Relaxed structures from a DFT study of the gas-phase insertion SiCl(CH3)3 + SiCl2 → CH3SiCl(CH3)SiCl2CH3

They can include metastable forms and fragments. Learned potentials proposed many of the starting structures.

A free molecule (3 C, 3 Cl, 9 H and 2 Si atoms, singlet), relaxed in ωB97X-D3(BJ):
17
pbc="F F F"
C 0.062 1.341 1.634
H 0.811 2.023 2.065
H -0.839 1.923 1.383
H -0.209 0.599 2.401
Si 0.73 0.516 0.106
C 1.255 1.733 -1.195
H 0.387 2.329 -1.522
H 1.665 1.211 -2.072
H 2.022 2.418 -0.802
Cl 2.369 -0.638 0.648
Si -0.796 -0.999 -0.756
C -1.144 -2.493 0.279
H -1.875 -3.147 -0.22
H -1.55 -2.191 1.258
H -0.213 -3.057 0.441
Cl -2.559 0.038 -1.048
Cl -0.115 -1.608 -2.6
